Relaxed surfaces of SnCoFe2 (Cmcm)

Miller indices refer to the conventional cell with roughly a = 5.4 Å, b = 9.3 Å, c = 4.3 Å. A slab's termination, or an adsorbate's site, needn't be the most stable one. Unless it was free, the lattice is the bulk crystal's, which may come from another functional.

A (110) slab (4 Co, 8 Fe and 4 Sn atoms, net moment 28.9 μB), relaxed in r2SCAN:
16
Lattice="4.2777 0 0 0 5.5463 0 0 0 22.1688" pbc="T T F"
Sn 3.208 2.801 7.061
Fe 3.208 0.012 7.481
Fe 1.069 1.278 8.006
Co 1.069 4.353 8.005
Co 3.208 1.335 9.466
Fe 3.208 4.274 9.488
Fe 1.069 0.015 10.082
Sn 1.069 2.784 10.28
Sn 3.208 0.075 11.889
Fe 3.208 2.844 12.087
Co 1.069 1.524 12.702
Fe 1.069 4.132 12.681
Fe 3.208 1.582 14.163
Co 3.208 4.052 14.164
Fe 1.069 2.847 14.688
Sn 1.069 0.058 15.108
